Relaxed surfaces of Ga2NiIr (Fm-3m)

Miller indices refer to the conventional cell with roughly a = 5.9 Å. A slab's termination, or an adsorbate's site, needn't be the most stable one. Unless it was free, the lattice is the bulk crystal's, which may come from another functional.

A (110) slab (14 Ga, 7 Ir and 7 Ni atoms), relaxed in r2SCAN+rVV10:
28
Lattice="4.1883 0 0 0 5.9232 0 0 0 26.8849" pbc="T T F"
Ga 2.094 1.474 6.981
Ga 2.094 4.45 6.981
Ni 0 0 7.328
Ir 0 2.962 7.258
Ga 0 1.492 9.242
Ga 0 4.431 9.242
Ir 2.094 0 9.322
Ni 2.094 2.962 9.33
Ni 0 0 11.327
Ga 2.094 1.482 11.357
Ir 0 2.962 11.364
Ga 2.094 4.442 11.357
Ir 2.094 0 13.442
Ga 0 1.471 13.442
Ni 2.094 2.962 13.442
Ga 0 4.452 13.442
Ga 2.094 1.482 15.528
Ir 0 2.962 15.521
Ga 2.094 4.442 15.528
Ni 0 0 15.558
Ir 2.094 0 17.563
Ga 0 1.492 17.643
Ni 2.094 2.962 17.555
Ga 0 4.431 17.643
Ni 0 0 19.556
Ir 0 2.962 19.627
Ga 2.094 1.474 19.904
Ga 2.094 4.45 19.904

A (111) slab (20 Ga, 10 Ir and 10 Ni atoms), relaxed in r2SCAN+rVV10:
40
Lattice="4.1883 0 0 0 7.2544 0 0 0 31.4187" pbc="T T F"
Ni 0 0.08 7.642
Ga 2.094 6.088 7.86
Ga 0 2.497 7.986
Ir 2.094 1.256 8.948
Ir 0 4.924 8.891
Ga 2.094 3.691 9.508
Ga 0 0.064 9.889
Ni 0 2.507 10.58
Ni 2.094 6.045 10.656
Ga 2.094 1.229 11.433
Ga 0 4.851 11.398
Ir 2.094 3.634 12.241
Ir 0 7.253 12.377
Ga 0 2.429 13.138
Ga 2.094 6.027 13.162
Ni 2.094 1.196 13.96
Ni 0 4.799 13.953
Ga 2.094 3.617 14.826
Ga 0 0.004 14.909
Ir 0 2.418 15.709
Ir 2.094 6.045 15.709
Ga 0 4.833 16.51
Ga 2.094 1.219 16.592
Ni 0 0.037 17.466
Ni 2.094 3.64 17.459
Ga 0 2.407 18.281
Ga 2.094 6.064 18.257
Ir 0 4.838 19.042
Ir 2.094 1.203 19.178
Ga 2.094 3.607 19.986
Ga 0 7.24 20.02
Ni 0 2.329 20.839
Ni 2.094 6.045 20.763
Ga 0 4.772 21.53
Ga 2.094 1.146 21.911
Ir 2.094 3.58 22.47
Ir 0 7.166 22.528
Ga 0 2.34 23.432
Ga 2.094 6.002 23.559
Ni 0 4.756 23.777

A (331) slab (32 Ga, 16 Ir and 16 Ni atoms), relaxed in r2SCAN+rVV10:
64
Lattice="8.3766 0 0 2.0942 9.1282 0 0 0 25.191" pbc="T T F"
Ga 8.366 7.581 7.54
Ga 4.185 7.597 7.55
Ni 2.085 8.835 7.587
Ga 4.175 4.691 7.944
Ga 8.376 4.705 7.946
Ir 2.092 6.136 8.039
Ir 6.27 6.154 8.031
Ga 8.368 1.978 8.495
Ga 4.184 1.932 8.649
Ni 2.095 3.424 8.684
Ni 6.268 3.433 8.659
Ir 6.289 0.537 9.182
Ir 2.072 0.565 9.196
Ga 6.271 8.251 9.348
Ga 2.093 8.104 9.693
Ni 4.219 6.741 10.008
Ni 8.336 6.732 9.996
Ga 2.083 5.288 10.295
Ga 6.286 5.293 10.291
Ir 8.374 3.813 10.585
Ir 4.184 3.853 10.602
Ga 6.282 2.414 10.833
Ga 2.09 2.405 10.899
Ni 4.188 0.974 11.188
Ni 8.374 0.986 11.304
Ga 4.201 8.678 11.517
Ga 8.364 8.659 11.501
Ir 6.272 7.255 11.941
Ir 2.111 7.222 12.022
Ga 8.366 5.748 12.257
Ga 4.203 5.767 12.281
Ni 2.091 4.346 12.592
Ni 6.286 4.302 12.599
Ga 4.174 2.881 12.91
Ga 8.387 2.9 12.934
Ir 2.104 1.393 13.25
Ir 6.266 1.426 13.169
Ga 2.107 9.117 13.69
Ga 6.27 9.098 13.674
Ni 8.379 7.662 13.886
Ni 4.188 7.674 14.003
Ga 6.287 6.243 14.292
Ga 2.095 6.234 14.358
Ir 4.193 4.795 14.589
Ir 8.38 4.835 14.606
Ga 2.091 3.355 14.9
Ga 6.294 3.359 14.896
Ni 4.158 1.907 15.183
Ni 8.417 1.916 15.195
Ga 6.283 0.544 15.498
Ga 2.105 0.397 15.843
Ir 2.087 8.11 16.009
Ir 6.305 8.083 15.995
Ni 2.109 5.215 16.532
Ni 6.281 5.223 16.507
Ga 4.193 6.716 16.542
Ga 8.385 6.67 16.696
Ir 2.107 2.494 17.16
Ir 6.285 2.512 17.152
Ga 8.377 3.943 17.245
Ga 4.202 3.956 17.247
Ga 4.192 1.051 17.641
Ni 8.385 8.941 17.604
Ga 8.388 1.067 17.651

A (211) slab (18 Ga, 9 Ir and 9 Ni atoms), relaxed in r2SCAN+rVV10:
36
Lattice="4.1883 0 0 0 10.2592 0 0 0 23.9925" pbc="T T F"
Ga 2.094 0.954 7.094
Ga 2.094 6.096 7.167
Ni 2.094 3.559 7.44
Ir 2.094 8.729 7.38
Ga 0 2.594 7.984
Ga 0 7.757 8.15
Ni 0 0.145 8.418
Ir 0 5.175 8.374
Ir 2.094 1.796 9.594
Ga 2.094 4.339 9.621
Ni 2.094 6.867 9.618
Ga 2.094 9.467 9.65
Ga 0 0.893 10.749
Ga 0 6.005 10.74
Ni 0 3.419 10.801
Ir 0 8.554 10.814
Ni 2.094 0 11.996
Ga 2.094 2.563 11.996
Ir 2.094 5.13 11.996
Ga 2.094 7.696 11.997
Ir 0 1.705 13.179
Ni 0 6.84 13.192
Ga 0 9.366 13.244
Ga 0 4.254 13.252
Ga 2.094 0.792 14.342
Ni 2.094 3.392 14.374
Ga 2.094 5.92 14.372
Ir 2.094 8.463 14.399
Ir 0 5.085 15.619
Ni 0 10.114 15.574
Ga 0 2.502 15.842
Ga 0 7.665 16.009
Ir 2.094 1.53 16.613
Ni 2.094 6.7 16.552
Ga 2.094 4.163 16.825
Ga 2.094 9.305 16.899
